Relaxed structures: Pm-3m SrTiO3(100) on Cmc21 Cs2S3(010)

4 cells of SrTiO3(100) on 1 of Cs2S3(010), with [001] along [100]; the film is strained by +2.3% and −1.7% in the plane and +0.1% along its normal. The learned potential PET-MAD placed the film on the substrate, for up to three pairs of terminations. DFT then relaxed up to 6 Å on each side of the interface, with the rest of the substrate held and the rest of the film rigid, and the same atoms of each slab alone.

The interface (16 Cs, 60 O, 24 S, 20 Sr and 20 Ti atoms), relaxed in r2SCAN+rVV10:
140
Lattice="7.6703 0 0 0 7.9851 0 0 0 53.76" pbc="T T F"
Cs 7.667 0.148 6.902
Cs 3.835 5.561 7.092
S 2.157 2.639 7.821
S 5.506 2.642 7.834
S 3.83 1.474 8.245
S 7.662 5.481 9.174
S 1.686 6.635 9.612
S 5.971 6.634 9.618
Cs 0.005 1.77 10.397
Cs 3.834 3.892 10.728
Cs 3.835 7.94 12.22
Cs 0 5.717 12.593
S 1.674 2.646 13.308
S 5.996 2.646 13.308
S 0 1.493 13.758
S 3.835 5.485 14.679
S 2.161 6.638 15.13
S 5.509 6.638 15.13
Cs 3.835 1.725 15.845
Cs 0 3.948 16.218
Cs 0 7.94 17.696
Cs 3.835 5.717 18.069
S 2.161 2.646 18.784
S 5.509 2.646 18.784
S 3.835 1.493 19.235
S 0 5.485 20.156
S 1.674 6.638 20.606
S 5.996 6.638 20.606
Cs 0 1.725 21.321
Cs 3.835 3.948 21.694
Cs 3.84 7.847 23.325
Cs 0.002 5.9 23.621
S 1.692 2.675 24.122
S 5.976 2.681 24.121
S 7.667 1.584 24.672
S 3.84 5.625 26.129
S 2.144 6.744 26.58
S 5.533 6.748 26.58
Cs 3.835 1.676 26.707
Cs 0.001 4.199 26.9
O 0.008 6.686 29.199
Ti 1.913 6.853 29.249
Ti 5.726 6.852 29.25
O 1.972 0.676 29.321
O 5.7 0.675 29.322
O 0.001 2.573 29.274
O 3.842 6.637 29.349
O 3.836 2.682 29.381
O 1.869 4.595 29.38
O 5.805 4.596 29.38
Ti 1.907 2.792 29.527
Ti 5.764 2.793 29.527
Sr 3.834 4.856 31.147
Sr 3.832 0.713 31.207
Sr 7.667 0.706 31.167
Sr -0.001 4.856 31.185
O 1.876 6.703 31.23
O 5.803 6.703 31.231
O 1.872 2.64 31.309
O 5.801 2.641 31.309
O 1.79 0.67 33.228
O 5.883 0.67 33.228
O 3.836 2.525 33.221
O 2.051 4.662 33.208
O 5.621 4.662 33.208
O 0.002 6.517 33.229
Ti 1.906 6.798 33.197
O 3.837 6.79 33.179
Ti 5.764 6.799 33.197
O 0.001 2.808 33.263
Ti 1.922 2.808 33.267
Ti 5.748 2.808 33.267
Sr 0.001 0.728 35.168
Sr 3.836 0.728 35.168
O 1.919 2.724 35.168
O 5.754 2.724 35.168
Sr 0.001 4.72 35.168
Sr 3.836 4.72 35.168
O 1.919 6.716 35.168
O 5.754 6.716 35.168
O 1.919 0.728 37.12
O 5.754 0.728 37.12
O 0.001 2.724 37.12
Ti 1.919 2.724 37.12
O 3.836 2.724 37.12
Ti 5.754 2.724 37.12
O 1.919 4.72 37.12
O 5.754 4.72 37.12
O 0.001 6.716 37.12
Ti 1.919 6.716 37.12
O 3.836 6.716 37.12
Ti 5.754 6.716 37.12
Sr 0.001 0.728 39.072
Sr 3.836 0.728 39.072
O 1.919 2.724 39.072
O 5.754 2.724 39.072
Sr 0.001 4.72 39.072
Sr 3.836 4.72 39.072
O 1.919 6.716 39.072
O 5.754 6.716 39.072
O 1.919 0.728 41.024
O 5.754 0.728 41.024
O 0.001 2.724 41.024
Ti 1.919 2.724 41.024
O 3.836 2.724 41.024
Ti 5.754 2.724 41.024
O 1.919 4.72 41.024
O 5.754 4.72 41.024
O 0.001 6.716 41.024
Ti 1.919 6.716 41.024
O 3.836 6.716 41.024
Ti 5.754 6.716 41.024
Sr 0.003 0.731 42.911
Sr 3.838 0.731 42.911
Sr 0.003 4.724 42.911
Sr 3.838 4.724 42.911
O 1.918 2.72 42.955
O 5.753 2.72 42.955
O 1.918 6.712 42.955
O 5.753 6.712 42.955
O 1.919 0.721 44.926
O 5.754 0.721 44.926
O 0.001 2.717 44.911
O 3.836 2.717 44.911
O 1.919 4.714 44.926
O 5.754 4.714 44.926
O 0.001 6.71 44.911
O 3.836 6.71 44.911
Ti 1.92 2.734 44.965
Ti 5.755 2.734 44.965
Ti 1.92 6.727 44.965
Ti 5.755 6.727 44.965
Sr 0.004 0.737 46.648
Sr 3.839 0.737 46.648
Sr 0.004 4.729 46.648
Sr 3.839 4.729 46.648
O 1.917 2.716 46.861
O 5.752 2.716 46.861
O 1.917 6.709 46.861
O 5.752 6.709 46.861

The strained slab of Pm-3m SrTiO3(100) alone (60 O, 20 Sr and 20 Ti atoms), relaxed in r2SCAN+rVV10:
100
Lattice="7.6703 0 0 0 7.9851 0 0 0 30.72" pbc="T T F"
O 0.002 2.639 6.588
O 3.837 2.65 6.567
O 0.003 6.643 6.567
O 3.838 6.632 6.589
O 1.925 0.635 6.711
O 5.749 0.635 6.711
Ti 1.921 2.826 6.728
Ti 5.75 2.826 6.728
O 1.914 4.628 6.711
O 5.76 4.628 6.711
Ti 1.914 6.819 6.728
Ti 5.755 6.819 6.728
Sr 0 0.8 8.46
Sr 3.835 0.784 8.467
Sr 0.001 4.777 8.467
Sr 3.836 4.793 8.46
O 1.933 2.681 8.571
O 5.741 2.68 8.571
O 1.906 6.673 8.571
O 5.768 6.673 8.571
O 1.787 0.671 10.527
O 5.885 0.671 10.528
O 3.836 2.524 10.533
O 0.001 2.803 10.514
Ti 1.927 2.811 10.537
Ti 5.743 2.81 10.538
O 2.05 4.664 10.528
O 5.622 4.664 10.527
O 0.001 6.517 10.533
Ti 1.908 6.803 10.538
O 3.836 6.795 10.514
Ti 5.762 6.803 10.538
Sr 0.001 0.73 12.468
Sr 3.836 0.73 12.468
O 1.919 2.726 12.468
O 5.754 2.726 12.468
Sr 0.001 4.723 12.468
Sr 3.836 4.723 12.468
O 1.919 6.719 12.468
O 5.754 6.719 12.468
O 1.919 0.73 14.42
O 5.754 0.73 14.42
O 0.001 2.726 14.42
Ti 1.919 2.726 14.42
O 3.836 2.726 14.42
Ti 5.754 2.726 14.42
O 1.919 4.723 14.42
O 5.754 4.723 14.42
O 0.001 6.719 14.42
Ti 1.919 6.719 14.42
O 3.836 6.719 14.42
Ti 5.754 6.719 14.42
Sr 0.001 0.73 16.372
Sr 3.836 0.73 16.372
O 1.919 2.726 16.372
O 5.754 2.726 16.372
Sr 0.001 4.723 16.372
Sr 3.836 4.723 16.372
O 1.919 6.719 16.372
O 5.754 6.719 16.372
O 1.919 0.73 18.324
O 5.754 0.73 18.324
O 0.001 2.726 18.324
Ti 1.919 2.726 18.324
O 3.836 2.726 18.324
Ti 5.754 2.726 18.324
O 1.919 4.723 18.324
O 5.754 4.723 18.324
O 0.001 6.719 18.324
Ti 1.919 6.719 18.324
O 3.836 6.719 18.324
Ti 5.754 6.719 18.324
Sr 0.002 0.734 20.211
Sr 3.837 0.734 20.211
Sr 0.002 4.726 20.211
Sr 3.837 4.726 20.211
O 1.918 2.722 20.255
O 5.753 2.722 20.255
O 1.918 6.715 20.255
O 5.753 6.715 20.255
O 1.919 0.724 22.226
O 5.754 0.724 22.226
O 0.001 2.72 22.211
O 3.836 2.72 22.211
O 1.919 4.716 22.226
O 5.754 4.716 22.226
O 0.001 6.712 22.211
O 3.836 6.712 22.211
Ti 1.92 2.736 22.265
Ti 5.755 2.736 22.265
Ti 1.92 6.729 22.265
Ti 5.755 6.729 22.265
Sr 0.004 0.739 23.948
Sr 3.839 0.739 23.948
Sr 0.004 4.731 23.948
Sr 3.839 4.731 23.948
O 1.916 2.719 24.161
O 5.751 2.719 24.161
O 1.916 6.711 24.161
O 5.751 6.711 24.161

The interface (16 Cs, 60 O, 24 S, 20 Sr and 20 Ti atoms), relaxed in r2SCAN+rVV10:
140
Lattice="7.6703 0 0 0 7.9851 0 0 0 53.76" pbc="T T F"
Cs 7.667 0.148 6.723
Cs 3.835 5.561 6.913
S 2.157 2.639 7.642
S 5.506 2.642 7.655
S 3.83 1.474 8.066
S 7.662 5.481 8.995
S 1.686 6.635 9.433
S 5.971 6.634 9.439
Cs 0.005 1.77 10.218
Cs 3.834 3.892 10.549
Cs 3.835 7.94 12.041
Cs 0 5.717 12.414
S 1.674 2.646 13.129
S 5.996 2.646 13.129
S 0 1.493 13.579
S 3.835 5.485 14.5
S 2.161 6.638 14.951
S 5.509 6.638 14.951
Cs 3.835 1.725 15.666
Cs 0 3.948 16.038
Cs 0 7.94 17.517
Cs 3.835 5.717 17.89
S 2.161 2.646 18.605
S 5.509 2.646 18.605
S 3.835 1.493 19.055
S 0 5.485 19.977
S 1.674 6.638 20.427
S 5.996 6.638 20.427
Cs 0 1.725 21.142
Cs 3.835 3.948 21.515
Cs 3.845 7.823 23.167
Cs 0.009 5.857 23.418
S 1.703 2.607 23.998
S 5.987 2.614 23.999
S 0.008 1.484 24.491
S 3.864 5.58 25.796
S 2.168 6.713 26.259
S 5.556 6.721 26.255
Cs 3.858 1.76 26.638
Cs 0.021 4.024 26.683
O 3.892 0.751 29.444
O 0.053 4.556 29.45
O 0.054 0.721 29.456
O 3.894 4.479 29.471
Sr 1.983 6.718 29.534
Sr 5.797 6.726 29.529
Sr 1.974 2.68 29.771
Sr 5.807 2.677 29.772
Ti 3.892 4.707 31.341
O 0.043 6.631 31.332
O 3.903 6.628 31.299
O 1.975 0.612 31.399
O 5.806 0.637 31.404
Ti 0.056 0.689 31.359
Ti 3.89 0.694 31.377
O 5.811 4.627 31.419
Ti 0.055 4.72 31.366
O 1.971 4.654 31.409
O 0.067 2.632 31.463
O 3.879 2.621 31.492
O 0.057 0.617 33.36
O 3.89 0.598 33.357
Sr 1.972 2.678 33.412
Sr 5.81 2.677 33.41
O 0.058 4.67 33.357
O 3.889 4.675 33.36
Sr 1.976 6.656 33.397
Sr 5.806 6.657 33.395
Ti 0.056 0.656 35.297
O 1.974 0.656 35.297
Ti 3.891 0.656 35.297
O 5.809 0.656 35.297
O 0.056 2.652 35.297
O 3.891 2.652 35.297
Ti 0.056 4.649 35.297
O 1.974 4.649 35.297
Ti 3.891 4.649 35.297
O 5.809 4.649 35.297
O 0.056 6.645 35.297
O 3.891 6.645 35.297
O 0.056 0.656 37.249
O 3.891 0.656 37.249
Sr 1.974 2.652 37.249
Sr 5.809 2.652 37.249
O 0.056 4.649 37.249
O 3.891 4.649 37.249
Sr 1.974 6.645 37.249
Sr 5.809 6.645 37.249
Ti 0.056 0.656 39.201
O 1.974 0.656 39.201
Ti 3.891 0.656 39.201
O 5.809 0.656 39.201
O 0.056 2.652 39.201
O 3.891 2.652 39.201
Ti 0.056 4.649 39.201
O 1.974 4.649 39.201
Ti 3.891 4.649 39.201
O 5.809 4.649 39.201
O 0.056 6.645 39.201
O 3.891 6.645 39.201
O 0.056 0.656 41.153
O 3.891 0.656 41.153
Sr 1.974 2.652 41.153
Sr 5.809 2.652 41.153
O 0.056 4.649 41.153
O 3.891 4.649 41.153
Sr 1.974 6.645 41.153
Sr 5.809 6.645 41.153
Ti 0.05 0.585 43.075
Ti 3.885 0.585 43.075
O 1.974 0.728 43.098
O 5.81 0.728 43.098
O 0.055 2.708 43.086
O 3.89 2.708 43.086
Ti 0.05 4.577 43.075
Ti 3.885 4.577 43.075
O 1.974 4.721 43.098
O 5.81 4.721 43.098
O 0.055 6.701 43.086
O 3.89 6.701 43.086
O 0.058 0.65 45.042
O 3.893 0.65 45.042
O 0.058 4.643 45.042
O 3.893 4.643 45.042
Sr 1.968 2.678 45.142
Sr 5.803 2.678 45.142
Sr 1.968 6.671 45.142
Sr 5.803 6.671 45.142
Ti 0.047 0.762 46.884
Ti 3.882 0.762 46.884
O 0.061 2.573 46.914
O 3.896 2.573 46.914
Ti 0.047 4.755 46.884
Ti 3.882 4.755 46.884
O 0.061 6.565 46.914
O 3.896 6.565 46.914
O 1.98 0.586 47.041
O 5.815 0.586 47.041
O 1.98 4.579 47.041
O 5.815 4.579 47.041

The strained slab of Pm-3m SrTiO3(100) alone (60 O, 20 Sr and 20 Ti atoms), relaxed in r2SCAN+rVV10:
100
Lattice="7.6703 0 0 0 7.9851 0 0 0 30.72" pbc="T T F"
O 0.061 0.668 6.564
O 3.895 0.67 6.564
O 0.06 4.662 6.564
O 3.896 4.66 6.564
Sr 1.979 2.605 6.777
Sr 5.814 2.606 6.778
Sr 1.979 6.598 6.778
Sr 5.815 6.597 6.777
Ti 0.062 0.597 8.466
Ti 3.897 0.598 8.466
O 1.978 0.661 8.515
O 5.813 0.676 8.516
O 0.067 2.664 8.507
O 3.889 2.664 8.509
Ti 0.062 4.59 8.466
Ti 3.897 4.59 8.466
O 1.978 4.669 8.515
O 5.813 4.654 8.515
O 0.054 6.656 8.508
O 3.902 6.656 8.507
O 0.061 0.658 10.468
O 3.896 0.657 10.468
Sr 1.979 2.625 10.516
Sr 5.814 2.625 10.516
O 0.061 4.65 10.468
O 3.896 4.651 10.468
Sr 1.979 6.617 10.515
Sr 5.814 6.617 10.515
Ti 0.061 0.645 12.406
O 1.979 0.645 12.406
Ti 3.896 0.645 12.406
O 5.814 0.645 12.406
O 0.061 2.641 12.406
O 3.896 2.641 12.406
Ti 0.061 4.637 12.406
O 1.979 4.637 12.406
Ti 3.896 4.637 12.406
O 5.814 4.637 12.406
O 0.061 6.634 12.406
O 3.896 6.634 12.406
O 0.061 0.645 14.358
O 3.896 0.645 14.358
Sr 1.979 2.641 14.358
Sr 5.814 2.641 14.358
O 0.061 4.637 14.358
O 3.896 4.637 14.358
Sr 1.979 6.634 14.358
Sr 5.814 6.634 14.358
Ti 0.061 0.645 16.31
O 1.979 0.645 16.31
Ti 3.896 0.645 16.31
O 5.814 0.645 16.31
O 0.061 2.641 16.31
O 3.896 2.641 16.31
Ti 0.061 4.637 16.31
O 1.979 4.637 16.31
Ti 3.896 4.637 16.31
O 5.814 4.637 16.31
O 0.061 6.634 16.31
O 3.896 6.634 16.31
O 0.061 0.645 18.262
O 3.896 0.645 18.262
Sr 1.979 2.641 18.262
Sr 5.814 2.641 18.262
O 0.061 4.637 18.262
O 3.896 4.637 18.262
Sr 1.979 6.634 18.262
Sr 5.814 6.634 18.262
Ti 0.055 0.573 20.184
Ti 3.89 0.573 20.184
O 1.979 0.717 20.207
O 5.814 0.717 20.207
O 0.06 2.697 20.195
O 3.895 2.697 20.195
Ti 0.055 4.566 20.184
Ti 3.89 4.566 20.184
O 1.979 4.709 20.207
O 5.814 4.709 20.207
O 0.06 6.689 20.195
O 3.895 6.689 20.195
O 0.063 0.638 22.152
O 3.898 0.638 22.152
O 0.063 4.631 22.152
O 3.898 4.631 22.152
Sr 1.973 2.667 22.251
Sr 5.808 2.667 22.251
Sr 1.973 6.659 22.251
Sr 5.808 6.659 22.251
Ti 0.052 0.75 23.994
Ti 3.887 0.75 23.994
O 0.066 2.561 24.023
O 3.901 2.561 24.023
Ti 0.052 4.743 23.994
Ti 3.887 4.743 23.994
O 0.066 6.554 24.023
O 3.901 6.554 24.023
O 1.985 0.575 24.15
O 5.82 0.575 24.15
O 1.985 4.567 24.15
O 5.82 4.567 24.15
